Relaxed surfaces of AsDy15O24 (P1)

Miller indices refer to the conventional cell with roughly a = 9.2 Å, b = 9.2 Å, c = 9.2 Å, alpha = 109.5°, beta = 109.5°, gamma = 109.5°. A slab's termination, or an adsorbate's site, needn't be the most stable one. Unless it was free, the lattice is the bulk crystal's, which may come from another functional.

A (11-3) slab (4 As, 60 Dy and 96 O atoms), relaxed in r2SCAN with the first 73 atoms held:
160
Lattice="15.0093 0 0 7.4898 13.0165 0 0 0 26.6609" pbc="T T F"
O 11.512 6.772 10.91
O 3.83 6.208 10.995
O 11.551 0.043 11.103
O 5.549 3.571 11.108
O 7.285 6.811 11.156
O 12.984 9.515 11.167
O 9.422 9.58 11.184
O 5.783 9.964 11.188
O 14.676 0.054 11.27
Dy 1.587 1.228 11.559
As 7.294 4.071 11.573
Dy 11.461 4.512 11.586
Dy 9.348 7.312 11.593
Dy 16.915 7.322 11.591
Dy 5.391 7.766 11.588
Dy 7.721 11.033 11.606
Dy 14.99 4.352 11.778
Dy 11.218 10.862 11.766
Dy 18.739 10.885 11.757
Dy 13.34 7.437 11.896
Dy 9.645 0.971 11.958
Dy 5.544 1.344 11.96
Dy 13.147 1.404 12.005
Dy 3.466 4.246 11.987
Dy 14.73 10.768 12.036
O 7.686 2.327 12.124
O 16.731 11.78 12.268
O 12.999 12.189 12.268
O 18.395 8.738 12.44
O 3.519 1.998 12.543
O 9.57 12.229 12.479
O 11.155 2.511 12.576
O 9.693 5.298 12.563
O 13.186 5.344 12.815
O 16.72 5.456 12.819
O 15.275 8.495 12.831
O 15.067 2.406 12.874
O 5.776 7.646 13.787
O 9.264 7.842 13.789
O 7.409 10.799 13.792
O 19.002 11.141 13.968
O 11.321 10.577 14.053
O 9.423 0.934 14.242
O 12.985 0.868 14.226
O 5.784 1.317 14.246
O 4.032 4.412 14.162
O 13.04 7.941 14.167
O 14.775 11.18 14.215
O 7.158 4.424 14.329
Dy 9.078 5.597 14.617
As 14.785 8.44 14.631
Dy 18.951 8.882 14.644
Dy 9.397 11.691 14.649
Dy 12.881 12.135 14.647
Dy 7.722 2.386 14.665
Dy 16.839 11.681 14.652
Dy 3.731 2.239 14.816
Dy 11.219 2.215 14.825
Dy 7.472 8.721 14.837
Dy 17.136 5.34 15.016
Dy 13.035 5.713 15.019
Dy 10.957 8.615 15.046
Dy 20.831 11.807 14.955
Dy 14.731 2.121 15.095
Dy 5.629 5.774 15.064
O 15.177 6.696 15.183
O 16.732 3.133 15.327
O 13 3.542 15.326
O 3.386 0.091 15.498
O 9.571 3.582 15.538
O 11.01 6.368 15.602
O 18.646 6.881 15.634
O 17.184 9.668 15.622
O 7.506 2.146 7.73
O 13.181 11.984 7.758
O 16.788 11.995 7.754
O 11.261 1.972 8.012
O 3.873 2.376 7.984
O 14.791 8.731 8.083
O 16.916 5.211 8.214
O 13.299 5.507 8.189
O 11.548 8.65 8.238
O 5.493 5.213 8.29
O 14.667 1.914 8.356
Dy 7.481 0.004 8.495
O 20.702 12.527 8.451
Dy 4.069 0.183 8.629
As 14.807 0.163 8.637
Dy 9.35 2.86 8.645
Dy 1.905 2.957 8.593
Dy 12.807 3.378 8.602
Dy 15.216 6.653 8.56
Dy 16.537 10.007 8.65
Dy 5.821 3.089 8.727
Dy 3.718 6.379 8.81
Dy 11.373 6.579 8.762
Dy 13.129 10.058 8.841
Dy 18.45 12.939 8.867
Dy 9.666 9.586 9.025
Dy 20.664 10.089 9.04
Dy 7.189 6.38 9.092
O 9.205 7.304 9.082
O 5.496 7.896 9.12
O 7.729 10.554 9.167
O 10.904 4.388 9.382
O 17.12 7.87 9.417
O 2.131 0.922 9.515
O 18.572 10.667 9.476
O 11.114 11.191 9.546
O 5.702 1.001 9.757
O 9.202 1.068 9.772
O 7.786 4.169 9.792
O 15.067 11.042 9.81
O 13.305 3.279 10.705
O 16.779 3.461 10.708
O 14.93 6.435 10.718
O 5.684 9.631 15.846
O 7.56 6.762 15.91
O 9.219 9.81 15.858
O 7.795 12.986 15.873
O 7.41 2.097 16.796
O 13.229 12.048 16.811
O 16.685 12.189 16.811
O 11.38 1.919 17.05
O 3.941 2.499 17.022
O 20.214 12.154 16.97
O 5.362 5.265 17.241
O 11.518 8.726 17.187
O 14.578 8.763 17.228
O 14.766 2.683 17.298
O 16.95 5.219 17.31
O 13.286 5.745 17.314
Dy 1.852 3.013 17.531
Dy 15.273 6.819 17.538
Dy 12.774 3.511 17.57
Dy 3.988 0.177 17.751
Dy 9.358 3.072 17.808
Dy 11.091 6.561 17.793
Dy 18.772 6.772 17.802
Dy 16.585 9.968 17.78
As 7.649 12.972 17.773
Dy 5.947 3.141 17.953
Dy 9.62 9.763 18.011
Dy 13.141 10.245 17.994
Dy 20.521 10.199 17.962
Dy 18.351 12.887 17.953
Dy 7.488 0.101 18.119
O 1.778 0.692 18.075
Dy 7.264 6.488 18.061
O 7.785 11.175 18.09
O 10.973 4.495 18.391
O 9.202 7.594 18.414
O 16.994 7.843 18.394
O 5.569 7.931 18.366
O 7.701 4.401 18.533
O 18.545 10.737 18.605
O 11.159 11.149 18.583
O 5.635 1.162 18.834
O 9.279 1.153 18.853
O 14.948 11.051 18.861

A (1-31) slab (4 As, 60 Dy and 96 O atoms), relaxed in r2SCAN with the first 73 atoms held:
160
Lattice="15.0093 0 0 -7.4642 13.0227 0 0 0 26.6462" pbc="T T F"
O -0.054 4.644 11.034
O 7.212 10.605 10.975
O 4.087 10.766 11.021
O 5.804 1.358 11.131
O -1.68 7.376 11.142
O 7.312 4.116 11.247
O 13.068 0.9 11.277
O 9.292 1.289 11.314
O 11.539 4.361 11.295
As 14.812 0.293 11.587
Dy -1.642 3.206 11.582
Dy 1.934 3.532 11.578
Dy 9.376 3.534 11.568
Dy 7.267 6.304 11.606
Dy 2.181 9.645 11.6
Dy 3.521 12.866 11.61
Dy 7.5 0.004 11.781
Dy -3.734 6.526 11.812
Dy 3.755 6.526 11.787
Dy -1.92 9.515 11.95
Dy 3.97 0.129 11.997
Dy 5.418 3.383 11.996
Dy 0.258 6.617 12.003
Dy 5.683 9.452 11.991
Dy 9.132 9.932 11.978
O 0.293 1.965 12.256
O -3.945 8.743 12.365
O -1.769 11.712 12.358
O -5.262 11.964 12.401
O 9.268 5.739 12.478
O 1.765 11.67 12.462
O 3.413 2.249 12.618
O 7.603 8.293 12.635
O 2.107 5.387 12.827
O 3.691 8.537 12.836
O 0.222 9.025 12.817
O 5.536 5.599 12.862
O 11.348 0.104 13.793
O 9.45 3.141 13.84
O 13.012 3.179 13.784
O -0.306 6.235 14.032
O 7.437 0.273 14.091
O -3.432 6.396 14.078
O 5.81 3.006 14.199
O 5.831 10.01 14.188
O -1.915 9.552 14.334
O 7.339 12.768 14.304
O -5.691 9.941 14.371
O -3.443 13.013 14.352
As -0.17 8.945 14.644
Dy -1.615 11.858 14.639
Dy -5.607 12.186 14.625
Dy 1.96 12.185 14.635
Dy -0.251 1.933 14.664
Dy 9.672 5.275 14.658
Dy -3.998 8.495 14.667
Dy 11.246 2.155 14.844
Dy 7.526 8.656 14.838
Dy 3.757 2.155 14.869
Dy -1.835 5.082 15.048
Dy 5.571 5.144 15.007
Dy 1.614 5.561 15.036
Dy 7.749 2.247 15.06
Dy 3.996 8.781 15.055
Dy 5.445 12.035 15.053
O 0.32 10.618 15.313
O 3.546 4.372 15.422
O 5.722 7.342 15.416
O 1.75 1.368 15.535
O 9.256 7.3 15.519
O 2.229 7.594 15.458
O 0.084 3.922 15.692
O 3.44 10.902 15.675
O -3.707 8.773 7.756
O -1.895 11.928 7.766
O -5.575 11.97 7.831
O 3.95 2.088 8.032
O 7.455 8.92 8.027
O -0.094 8.539 8.075
O 1.912 5.635 8.231
O 4.015 8.616 8.236
O -1.662 5.663 8.258
O 5.783 11.792 8.257
O 5.729 4.987 8.403
O 7.097 2.529 8.534
Dy -3.735 10.855 8.502
Dy 3.531 4.136 8.6
Dy 5.987 7.481 8.632
Dy 1.913 7.874 8.589
Dy -0.311 10.69 8.628
Dy 2.216 0.887 8.694
As 7.309 4.26 8.727
Dy 9.436 7.997 8.67
Dy 0.058 4.52 8.837
Dy -2.072 7.767 8.834
Dy 5.567 0.8 8.893
Dy 3.941 10.731 8.852
Dy 7.76 10.926 8.868
Dy 13.08 0.776 9.023
Dy 9.117 1.273 9.113
Dy 11.59 4.567 9.069
O 10.971 0.095 9.241
O 13.28 2.999 9.205
O 9.847 3.27 9.304
O 1.695 3.028 9.388
O 1.829 10.135 9.4
O 7.838 6.629 9.519
O 0.147 12.756 9.535
O 10.951 6.586 9.573
O 0.182 0.425 9.793
O -5.368 9.803 9.778
O -1.942 9.942 9.787
O -3.747 12.893 9.792
O 3.84 4.457 10.71
O 1.941 7.519 10.744
O 5.44 7.57 10.709
O 11.207 4.161 15.849
O 9.596 1.009 15.861
O 13.024 1.236 15.896
O 7.746 4.532 15.871
O -3.648 8.793 16.812
O -5.466 11.763 16.807
O -1.949 11.815 16.813
O 7.193 1.871 17.039
O 4.128 2.085 17.068
O 7.438 8.939 17.081
O -1.688 5.635 17.196
O 5.77 11.599 17.202
O -0.188 8.379 17.256
O 5.186 5.398 17.357
O 4.122 8.653 17.447
O 1.71 5.642 17.459
Dy 3.44 4.136 17.609
Dy 5.922 7.386 17.577
Dy 1.874 7.893 17.562
Dy 2.117 0.915 17.811
Dy -0.018 4.156 17.844
As 7.707 4.415 17.788
Dy 9.454 7.842 17.767
Dy 3.682 10.91 17.844
Dy -0.234 10.591 17.899
Dy 7.893 11.015 17.942
Dy 5.635 0.609 17.983
Dy 9.077 1.157 18.018
Dy 11.472 4.506 18.009
Dy -2.164 7.777 18.013
Dy 13.122 0.825 18.059
O 9.338 3.596 18.085
O 7.937 6.164 18.087
Dy -3.74 10.818 18.127
O 11.037 0.074 18.395
O 1.701 2.992 18.423
O 13.099 3.044 18.44
O 1.821 9.981 18.377
O 0.131 0.144 18.531
O 11.061 6.539 18.598
O 0.148 12.722 18.608
O -5.547 9.768 18.848
O -3.713 12.888 18.85
O -1.963 9.763 18.931

A (-311) slab (4 As, 60 Dy and 96 O atoms), relaxed in r2SCAN with the first 73 atoms held:
160
Lattice="14.9287 0 0 7.446 13.0586 0 0 0 26.6731" pbc="T T F"
O 14.696 4.585 11.009
O 19 10.986 10.964
O 5.747 1.38 11.124
O 13.467 7.411 11.118
O 7.163 10.912 11.134
O 7.352 4.085 11.24
O 3.93 4.395 11.317
O 16.426 7.461 11.267
O 5.434 7.887 11.303
As 14.918 8.549 11.438
Dy 14.687 2.374 11.596
Dy 16.772 5.149 11.642
Dy 9.3 5.18 11.587
Dy 5.839 5.6 11.56
Dy 18.379 8.927 11.631
Dy 17.019 12.129 11.632
Dy 3.734 2.196 11.782
Dy 11.22 2.198 11.803
Dy 7.446 8.722 11.795
Dy 9.115 11.797 11.942
Dy 20.496 12.277 11.915
Dy 7.705 2.082 11.989
Dy 12.83 5.295 12.024
Dy 11.419 8.618 12.018
Dy 13.03 12.281 12.039
O 9.493 9.663 12.378
O 12.861 10.152 12.407
O 10.903 13.054 12.391
O 16.626 3.015 12.49
O 7.805 6.61 12.497
O 10.936 6.466 12.582
O 16.829 10.195 12.585
O 15.149 12.854 12.62
O 15.025 0.31 12.688
O 11.162 0.131 12.857
O 13.002 3.175 12.859
O 9.554 3.251 12.873
O 5.477 5.462 13.829
O 16.891 5.642 13.8
O 18.772 8.56 13.82
O 4.087 2.292 14.029
O 7.229 8.95 14.075
O 7.178 2.219 14.199
O 13.209 5.745 14.189
O 20.929 11.776 14.183
O 14.813 8.45 14.305
O 8.959 11.826 14.332
O 11.392 8.76 14.383
O 12.896 12.252 14.368
As 7.451 12.914 14.503
Dy 13.3 9.965 14.626
Dy 3.465 0.233 14.696
Dy 2.106 3.436 14.697
Dy 7.22 6.739 14.662
Dy 9.305 9.514 14.707
Dy 16.762 9.545 14.652
Dy 11.196 6.561 14.847
Dy 7.462 0.028 14.86
Dy 3.752 6.563 14.868
Dy 9.131 3.103 15.007
Dy 5.583 3.583 14.981
Dy 13.045 3.588 15.104
Dy 15.167 6.447 15.054
Dy 20.292 9.66 15.089
Dy 18.881 12.983 15.084
O 9.509 0.969 15.443
O 12.877 1.458 15.473
O 10.918 4.36 15.456
O 9.159 7.38 15.555
O 18.397 10.831 15.647
O 15.266 10.975 15.562
O 1.916 1.502 15.65
O 15.165 4.161 15.685
O 9.394 9.834 7.778
O 13.038 9.836 7.754
O 11.191 12.985 7.766
O 7.294 0.136 8.032
O 11.44 6.557 8.019
O 7.367 12.864 8.077
O 11.351 0.102 8.209
O 12.866 3.415 8.214
O 14.692 6.51 8.206
O 20.596 10.065 8.236
O 8.913 3.125 8.412
O 6.101 3.085 8.527
Dy 11.185 10.885 8.51
Dy 1.891 0.697 8.632
Dy 9.273 0.78 8.631
Dy 13.276 1.223 8.564
Dy 10.928 4.562 8.621
As 7.486 4.129 8.733
Dy 9.649 7.828 8.667
Dy 13.031 7.898 8.74
Dy 14.562 11.097 8.68
Dy 14.75 4.402 8.832
Dy 7.685 10.756 8.825
Dy 18.742 10.988 8.811
Dy 5.379 0.896 8.906
Dy 16.504 7.39 9.017
Dy 4.005 4.222 9.121
Dy 5.566 8.019 9.101
O 16.988 5.233 9.229
O 18.292 8.696 9.218
O 5.372 5.856 9.292
O 15.272 2.282 9.392
O 16.644 11.681 9.418
O 3.441 2.138 9.509
O 9.283 5.779 9.525
O 7.673 8.447 9.571
O 15.034 8.993 9.632
O 11.179 8.831 9.781
O 12.939 11.868 9.798
O 9.508 11.956 9.779
O 12.949 1.096 10.719
O 9.438 1.265 10.719
O 11.317 4.199 10.716
O 7.562 4.705 15.836
O 3.625 4.557 15.855
O 5.534 7.55 15.872
O 17.012 7.633 15.907
O 12.88 9.855 16.805
O 9.419 9.952 16.823
O 11.243 12.851 16.826
O 5.547 2.873 16.975
O 7.269 0.317 17.071
O 11.497 6.629 17.059
O 14.619 6.496 17.213
O 20.659 10.075 17.206
O 7.295 12.746 17.16
O 9.556 2.899 17.379
O 12.887 3.608 17.445
O 11.507 0.002 17.46
Dy 9.342 0.757 17.645
Dy 13.386 1.263 17.565
Dy 10.89 4.542 17.609
Dy 1.842 0.831 17.822
Dy 15.082 4.337 17.85
As 7.455 4.601 17.77
Dy 9.544 7.84 17.8
Dy 18.556 10.816 17.838
Dy 14.696 11.044 17.824
Dy 13.064 8.056 17.944
Dy 5.25 0.892 17.97
Dy 4.003 4.13 17.989
Dy 5.678 7.925 18.045
Dy 7.815 10.778 18.019
O 5.956 5.616 18.071
O 8.848 5.678 18.101
Dy 16.613 7.512 18.062
Dy 11.218 10.912 18.155
O 15.177 2.254 18.398
O 17.023 5.327 18.388
O 18.534 8.633 18.446
O 16.703 11.724 18.43
O 15.028 8.937 18.536
O 3.505 2.145 18.631
O 7.628 8.604 18.635
O 11.21 8.785 18.865
O 9.409 11.931 18.899
O 13.004 11.951 18.882

A (111) slab (4 As, 60 Dy and 96 O atoms), relaxed in r2SCAN with the first 74 atoms held:
160
Lattice="14.9287 0 0 -7.4569 13.0269 0 0 0 26.8009" pbc="T T F"
O 7.103 0.119 11.034
O 11.223 6.277 11.108
O 4 6.761 11.078
O 3.972 0.088 11.198
O 12.876 3.56 11.193
O 5.364 9.568 11.25
O -0.247 6.613 11.343
O 1.916 9.606 11.316
O -1.708 10.008 11.342
Dy 3.991 4.511 11.633
Dy 9.335 7.471 11.649
Dy 0.231 11.065 11.644
Dy 9.069 1.342 11.668
Dy 1.873 7.353 11.686
Dy -2.117 7.788 11.692
Dy -0.006 4.426 11.881
As 7.452 4.821 11.924
Dy 3.698 10.93 11.879
Dy -3.745 10.951 11.874
Dy 2.078 1.009 12.111
Dy 13.064 1.417 12.12
Dy 5.608 1.459 12.072
Dy 10.95 4.251 12.055
Dy 5.787 7.608 12.11
Dy 7.213 10.794 12.051
O 0.211 2.203 12.437
O -5.758 11.846 12.419
O 5.489 12.246 12.385
O 2.007 5.171 12.501
O -4.098 8.803 12.542
O 1.974 12.28 12.564
O 10.977 1.978 12.72
O 3.598 2.575 12.718
O 7.74 8.668 12.669
O 5.944 5.349 12.889
O 8.902 5.506 12.886
O 7.556 2.155 12.986
O -1.927 7.544 13.834
O 2.041 7.726 13.815
O -0.107 10.735 13.955
O -0.364 4.479 14.106
O 3.756 10.637 14.181
O -3.467 11.121 14.151
O 5.353 0.9 14.322
O 11.434 4.447 14.271
O 5.409 7.919 14.266
O 1.906 0.939 14.389
O 13.211 1.341 14.415
O 7.215 10.973 14.416
Dy 0.221 2.398 14.717
Dy 1.602 5.702 14.74
Dy -3.476 8.871 14.706
Dy 1.868 11.831 14.721
Dy -5.595 11.713 14.759
Dy 5.345 12.148 14.765
Dy 11.173 2.284 14.947
Dy 3.688 2.263 14.952
Dy 7.456 8.785 14.954
As -0.015 9.18 14.996
Dy 7.202 2.127 15.124
Dy -1.859 5.819 15.145
Dy 3.483 8.611 15.127
Dy 9.539 5.369 15.184
Dy 5.597 5.777 15.192
Dy -1.68 11.968 15.183
O 9.161 3.179 15.492
O 5.479 3.579 15.458
O 7.673 6.563 15.509
O 10.821 0.136 15.615
O 1.964 3.613 15.637
O 9.468 9.531 15.574
O 7.729 0.001 15.742
O 3.51 6.337 15.792
O -3.869 6.934 15.791
O 3.772 2.023 8.004
O 11.298 2.372 7.969
O 7.231 8.717 7.995
O -0.095 1.697 8.063
O 6.017 12.167 8.058
O -6.027 12.255 8.075
O 9.327 5.308 8.236
O 7.243 2.282 8.261
O 5.728 5.608 8.312
O -2.038 12.236 8.337
O -2.089 5.221 8.375
O 4.015 8.698 8.358
Dy 9.33 3.051 8.61
Dy 5.348 3.396 8.626
Dy 7.638 6.671 8.6
Dy 8.976 9.98 8.635
Dy 11.464 0.26 8.658
Dy 1.842 2.929 8.666
As 14.885 0.041 8.852
Dy 7.314 0.158 8.876
Dy 11.137 6.407 8.91
Dy 3.833 6.596 8.895
Dy 3.424 0.023 8.979
Dy -1.744 3.077 8.983
Dy 5.651 10.074 8.951
Dy -0.343 6.346 9.125
Dy 2.173 9.643 9.123
Dy -1.917 10.195 9.127
O 1.645 7.421 9.255
O -2.007 7.931 9.251
O 0.267 10.843 9.296
O 9.401 0.782 9.423
O 3.332 4.474 9.472
O 9.487 7.905 9.501
O 0.272 4.301 9.584
O -4.012 10.654 9.63
O 3.637 11.213 9.607
O 12.69 1.125 10.014
O 1.959 1.422 10.005
O 7.595 10.549 9.995
O 9.488 3.384 10.727
O 5.55 3.187 10.751
O 7.358 6.382 10.886
O -1.531 9.711 15.957
O 1.43 9.87 15.97
O 0.09 6.53 16.084
O -0.22 2.514 16.834
O 5.357 11.726 16.84
O -5.287 11.984 16.836
O 7.092 8.869 17.216
O 3.782 1.909 17.251
O 11.391 2.466 17.253
O 3.959 8.734 17.345
O -2.023 12.313 17.336
O -2.168 5.234 17.422
O 9.373 5.227 17.531
O 5.764 5.741 17.539
O 7.123 2.308 17.582
Dy 9.316 2.968 17.704
Dy 5.211 3.506 17.691
Dy 7.742 6.817 17.71
Dy 1.717 3.086 17.841
Dy 7.528 0.016 17.932
Dy 11.411 0.143 17.866
Dy 3.54 6.546 17.942
Dy -3.735 6.736 17.943
Dy 9.121 10.044 17.866
As 14.875 0.072 17.986
Dy -1.572 3.174 18.182
Dy -0.24 6.432 18.192
Dy 2.003 9.721 18.223
Dy -1.87 10.095 18.217
Dy 5.505 10.221 18.176
Dy -4.084 12.893 18.183
O 9.407 0.901 18.486
O 3.398 4.455 18.477
O -1.938 7.911 18.49
O 9.446 7.93 18.512
O 1.677 7.572 18.612
O 0.143 10.906 18.602
O 1.375 0.935 18.764
O 13.413 0.854 18.785
O 0.179 4.386 18.837
O -3.857 10.74 18.81
O 3.551 11.119 18.812
O 7.467 11.402 18.762
